Relaxed structures: F-43m ZnTe(110) on P-4m2 AlInP2(001) [zincblende (100)]

6 cells of ZnTe(110) on 10 of AlInP2(001), with [1-10] along [1-30]; the film is strained by +3.9% and −2.0% in the plane and −1.2% along its normal. The learned potential PET-MAD placed the film on the substrate, for up to three pairs of terminations. DFT then relaxed up to 6 Å on each side of the interface, with the rest of the substrate held and the rest of the film rigid, and the same atoms of each slab alone.

The interface (40 Al, 40 In, 80 P, 54 Te and 54 Zn atoms), relaxed in r2SCAN+rVV10:
268
Lattice="-3.9996 11.9988 0 -11.9988 -3.9996 0 0 0 53.76" pbc="T T F"
In -8.003 0.006 6.834
In -0.004 0.006 6.834
In -12.003 4.006 6.834
In -4.003 4.006 6.834
In -8.003 8.006 6.834
P -8.001 -2.346 7.136
P -12.001 -1.64 7.136
P -12 1.654 7.136
P -4.001 1.654 7.136
P -8.001 2.36 7.136
P -8.001 5.654 7.136
P -12.001 6.36 7.136
P -4.002 6.36 7.136
P -4.001 9.653 7.136
P -8.001 10.359 7.136
Al -10 -1.999 8.496
Al -6.002 -2 8.494
Al -10.002 1.999 8.494
Al -6.001 2.001 8.496
Al -2.003 1.999 8.494
Al -14.002 5.999 8.494
Al -10 6.001 8.496
Al -6.002 5.999 8.494
Al -2.001 6 8.496
Al -6.001 10 8.496
P -9.98 -0.001 9.816
P -6.015 0.001 9.814
P -1.981 -0.001 9.816
P -13.98 3.999 9.816
P -10.015 4.001 9.814
P -5.98 3.999 9.816
P -2.015 4.001 9.814
P -14.014 8 9.814
P -9.98 7.998 9.816
P -6.015 8 9.814
In -11.999 0 11.359
In -7.999 0 11.359
In -4 0 11.359
In 0 0 11.359
In -11.999 4 11.359
In -7.999 4 11.359
In -4 4 11.359
In -11.999 7.999 11.359
In -7.999 7.999 11.359
In -4 7.999 11.359
P -11.999 -2 12.909
P -7.999 -2 12.909
P -11.999 2 12.909
P -7.999 2 12.909
P -4 2 12.909
P -11.999 5.999 12.909
P -7.999 5.999 12.909
P -4 5.999 12.909
P -7.999 9.999 12.909
P -4 9.999 12.909
Al -9.999 -2 14.203
Al -5.999 -2 14.203
Al -9.999 2 14.203
Al -5.999 2 14.203
Al -2 2 14.203
Al -13.999 5.999 14.203
Al -9.999 5.999 14.203
Al -5.999 5.999 14.203
Al -2 5.999 14.203
Al -5.999 9.999 14.203
P -9.999 0 15.498
P -5.999 0 15.498
P -2 0 15.498
P -13.999 4 15.498
P -9.999 4 15.498
P -5.999 4 15.498
P -2 4 15.498
P -13.999 7.999 15.498
P -9.999 7.999 15.498
P -5.999 7.999 15.498
In -11.999 0 17.047
In -7.999 0 17.047
In -4 0 17.047
In 0 0 17.047
In -11.999 4 17.047
In -7.999 4 17.047
In -4 4 17.047
In -11.999 7.999 17.047
In -7.999 7.999 17.047
In -4 7.999 17.047
P -11.999 -2 18.597
P -7.999 -2 18.597
P -11.999 2 18.597
P -7.999 2 18.597
P -4 2 18.597
P -11.999 5.999 18.597
P -7.999 5.999 18.597
P -4 5.999 18.597
P -7.999 9.999 18.597
P -4 9.999 18.597
Al -9.999 -2 19.891
Al -5.999 -2 19.891
Al -9.999 2 19.891
Al -5.999 2 19.891
Al -2 2 19.891
Al -13.999 5.999 19.891
Al -9.999 5.999 19.891
Al -5.999 5.999 19.891
Al -2 5.999 19.891
Al -5.999 9.999 19.891
P -9.999 0 21.186
P -5.999 0 21.186
P -2 0 21.186
P -13.999 4 21.186
P -9.999 4 21.186
P -5.999 4 21.186
P -2 4 21.186
P -13.999 7.999 21.186
P -9.999 7.999 21.186
P -5.999 7.999 21.186
In -12 -3.967 22.748
In -8.013 -0.041 22.715
In -3.982 -0.03 22.726
In -8.003 4.004 22.696
In -12.011 7.948 22.738
In -7.992 8.032 22.733
In -3.994 7.979 22.719
In -12.011 0.073 22.768
In -3.98 3.913 22.752
In -12.008 4.016 22.768
P -8.041 -2.046 24.236
P -8.048 1.999 24.189
P -7.978 5.999 24.23
P -3.897 5.96 24.241
P -3.986 9.981 24.245
P -12.042 -1.946 24.282
P -3.967 1.91 24.337
P -7.978 10.009 24.32
P -12.033 2.067 24.398
P -12.033 5.992 24.378
Al -5.92 5.866 25.417
Al -6.056 -1.922 25.52
Al -6.086 1.78 25.472
Al -9.948 6.075 25.547
Al -10.035 -1.937 25.566
Al -9.956 2.026 25.597
Al -5.93 9.95 25.585
Al -1.96 1.956 25.686
Al -2.042 6.037 25.74
Al -14.094 6.056 25.679
P -5.826 3.796 26.634
P -5.985 7.832 26.712
P -9.712 0.068 26.849
P -6.507 -0.079 26.912
P -9.952 4.15 26.939
P -14.451 8.092 26.858
P -9.915 8.091 26.88
P -1.789 -0.102 27.044
P -2.145 3.963 27.05
P -14.073 4.051 27.158
In -4.213 0.017 27.652
In -12.237 7.98 27.804
Zn -7.886 8.284 27.933
In -11.867 0.23 28.02
Zn -11.954 4.186 28.132
In -7.706 4.455 28.12
Zn -4.128 3.732 28.282
In -4.292 7.862 28.661
Zn -1.677 -0.15 29.489
Te -11.31 2.297 29.907
Te -5.517 5.372 29.861
Te -9.762 -1.558 29.958
Te -3.752 1.523 29.974
Te -6.62 9.319 29.964
Te -12.096 6.357 30.104
Zn -9.118 0.902 30.27
Zn -11.862 8.886 30.731
Te -2.902 7.759 31.709
Te -8.849 5.842 31.801
Te -4.174 11.837 31.762
Zn -5.258 0.506 31.905
Te -7.433 1.95 31.912
Te -1.53 3.772 31.856
Zn -14.083 6.233 31.878
Te -9.964 9.922 32.041
Zn -11.382 -1.665 32.102
Zn -12.792 2.221 32.125
Zn -7.902 8.236 32.078
Zn -6.672 4.557 32.166
Zn -2.853 3.262 34.008
Zn -10.26 5.434 33.98
Te -12.518 6.858 34.001
Zn -4.214 7.316 33.978
Zn -5.579 11.312 33.979
Te -9.77 -1.115 34.096
Te -3.769 0.794 34.061
Zn -8.983 1.404 34.053
Te -11.139 2.917 34.054
Te -5.023 4.802 34.123
Te -6.381 8.807 34.11
Zn -11.632 9.357 34.083
Zn -11.278 -1.655 36.171
Zn -5.278 0.345 36.171
Te -7.455 1.84 36.169
Zn -12.611 2.345 36.171
Te -1.455 3.84 36.169
Zn -6.612 4.344 36.171
Te -8.788 5.84 36.169
Zn -13.944 6.344 36.171
Te -2.789 7.84 36.169
Zn -7.945 8.344 36.171
Te -10.121 9.84 36.169
Te -4.122 11.839 36.169
Te -9.788 -1.159 38.295
Te -3.788 0.841 38.295
Zn -8.945 1.345 38.297
Te -11.121 2.84 38.295
Zn -2.945 3.344 38.297
Te -5.122 4.84 38.295
Zn -10.278 5.344 38.297
Te -12.454 6.84 38.295
Zn -4.278 7.344 38.297
Te -6.455 8.84 38.295
Zn -11.611 9.344 38.297
Zn -5.612 11.344 38.297
Zn -11.278 -1.655 40.423
Zn -5.278 0.345 40.423
Te -7.455 1.84 40.421
Zn -12.611 2.345 40.423
Te -1.455 3.84 40.421
Zn -6.612 4.344 40.423
Te -8.788 5.84 40.421
Zn -13.944 6.344 40.423
Te -2.789 7.84 40.421
Zn -7.945 8.344 40.423
Te -10.121 9.84 40.421
Te -4.122 11.839 40.421
Zn -8.955 1.343 42.521
Zn -2.955 3.343 42.521
Zn -10.288 5.343 42.521
Zn -4.289 7.343 42.521
Zn -11.621 9.342 42.521
Zn -5.622 11.342 42.521
Te -9.8 -1.161 42.557
Te -3.801 0.839 42.557
Te -11.133 2.839 42.557
Te -5.134 4.839 42.557
Te -12.467 6.838 42.557
Te -6.467 8.838 42.557
Te -7.445 1.85 44.644
Te -1.445 3.85 44.644
Te -8.778 5.85 44.644
Te -2.778 7.85 44.644
Te -10.111 9.849 44.644
Te -4.112 11.849 44.644
Zn -11.263 -1.644 44.743
Zn -5.263 0.356 44.743
Zn -12.596 2.356 44.743
Zn -6.597 4.355 44.743
Zn -13.929 6.355 44.743
Zn -7.93 8.355 44.743
Zn -9.383 1.2 46.219
Zn -3.384 3.2 46.219
Zn -10.716 5.199 46.219
Zn -4.717 7.199 46.219
Zn -12.05 9.199 46.219
Zn -6.05 11.199 46.219
Te -9.917 -1.2 46.956
Te -3.918 0.8 46.956
Te -11.25 2.799 46.956
Te -5.251 4.799 46.956
Te -12.583 6.799 46.956
Te -6.584 8.799 46.956

The strained slab of F-43m ZnTe(110) alone (54 Te and 54 Zn atoms), relaxed in r2SCAN+rVV10:
108
Lattice="-3.9996 11.9988 0 -11.9988 -3.9996 0 0 0 30.72" pbc="T T F"
Te -9.976 -1.26 6.7
Te -3.974 0.74 6.702
Te -11.306 2.739 6.701
Te -5.306 4.737 6.703
Te -12.64 6.738 6.704
Te -6.64 8.737 6.7
Zn -9.443 1.138 7.438
Zn -3.442 3.138 7.436
Zn -10.777 5.138 7.439
Zn -4.775 7.136 7.439
Zn -12.11 9.137 7.442
Zn -6.11 11.138 7.438
Zn -11.32 -1.704 8.914
Zn -5.321 0.295 8.915
Zn -12.652 2.296 8.915
Zn -6.653 4.296 8.915
Zn -13.987 6.294 8.916
Zn -7.986 8.294 8.914
Te -7.5 1.791 9.013
Te -1.501 3.791 9.012
Te -8.834 5.79 9.013
Te -2.834 7.788 9.013
Te -10.164 9.791 9.015
Te -4.168 11.789 9.012
Te -9.855 -1.22 11.097
Te -3.856 0.78 11.097
Zn -9.01 1.284 11.136
Te -11.187 2.78 11.098
Zn -3.01 3.283 11.135
Te -5.189 4.778 11.097
Zn -10.344 5.284 11.136
Te -12.523 6.78 11.098
Zn -4.344 7.282 11.136
Te -6.522 8.779 11.097
Zn -11.676 9.283 11.136
Zn -5.677 11.283 11.136
Zn -11.328 -1.713 13.235
Zn -5.329 0.286 13.235
Te -7.505 1.782 13.233
Zn -12.662 2.286 13.235
Te -1.506 3.782 13.233
Zn -6.662 4.286 13.235
Te -8.839 5.782 13.233
Zn -13.995 6.286 13.235
Te -2.839 7.782 13.233
Zn -7.995 8.286 13.235
Te -10.172 9.781 13.233
Te -4.172 11.781 13.233
Te -9.838 -1.218 15.359
Te -3.839 0.782 15.359
Zn -8.995 1.286 15.36
Te -11.172 2.782 15.359
Zn -2.996 3.286 15.36
Te -5.172 4.782 15.359
Zn -10.329 5.286 15.36
Te -12.505 6.782 15.359
Zn -4.329 7.286 15.36
Te -6.505 8.781 15.359
Zn -11.662 9.286 15.36
Zn -5.662 11.285 15.36
Zn -11.328 -1.713 17.486
Zn -5.329 0.286 17.486
Te -7.505 1.782 17.485
Zn -12.662 2.286 17.486
Te -1.506 3.782 17.485
Zn -6.662 4.286 17.486
Te -8.839 5.782 17.485
Zn -13.995 6.286 17.486
Te -2.839 7.782 17.485
Zn -7.995 8.286 17.486
Te -10.172 9.781 17.485
Te -4.172 11.781 17.485
Te -9.851 -1.219 19.621
Te -3.851 0.781 19.621
Zn -9.005 1.285 19.585
Te -11.184 2.78 19.621
Zn -3.006 3.285 19.585
Te -5.185 4.78 19.621
Zn -10.339 5.284 19.585
Te -12.517 6.78 19.621
Zn -4.339 7.284 19.585
Te -6.518 8.78 19.621
Zn -11.672 9.284 19.585
Zn -5.672 11.284 19.585
Te -7.495 1.792 21.708
Te -1.496 3.792 21.708
Te -8.828 5.792 21.708
Te -2.829 7.791 21.708
Te -10.162 9.791 21.708
Te -4.162 11.791 21.708
Zn -11.313 -1.702 21.807
Zn -5.314 0.298 21.807
Zn -12.647 2.297 21.807
Zn -6.647 4.297 21.807
Zn -13.98 6.297 21.807
Zn -7.981 8.297 21.807
Zn -9.434 1.141 23.283
Zn -3.434 3.141 23.283
Zn -10.767 5.141 23.283
Zn -4.768 7.141 23.283
Zn -12.1 9.141 23.283
Zn -6.101 11.14 23.283
Te -9.968 -1.258 24.02
Te -3.968 0.741 24.02
Te -11.301 2.741 24.02
Te -5.301 4.741 24.02
Te -12.634 6.741 24.02
Te -6.635 8.741 24.02
